Relaxed crystal structures

Na7V2F11 (C2/m), relaxed in r2SCAN+U:
{"group": "C2/m", "cell": {"a": 20.16, "b": 3.282, "c": 8.195, "beta": 100.92}, "sites": [["V", "4i", 0.1809, 0, 0.9567], ["Na", "2c", 0, 0, 0.5], ["Na", "4i", 0.0957, 0, 0.241], ["Na", "4i", 0.3029, 0, 0.4208], ["Na", "4i", 0.4571, 0, 0.1441], ["F", "2a", 0, 0, 0], ["F", "4i", 0.5415, 0, 0.3541], ["F", "4i", 0.6376, 0, 0.0581], ["F", "4i", 0.7281, 0, 0.8626], ["F", "4i", 0.8098, 0, 0.5899], ["F", "4i", 0.1046, 0, 0.7571]]}
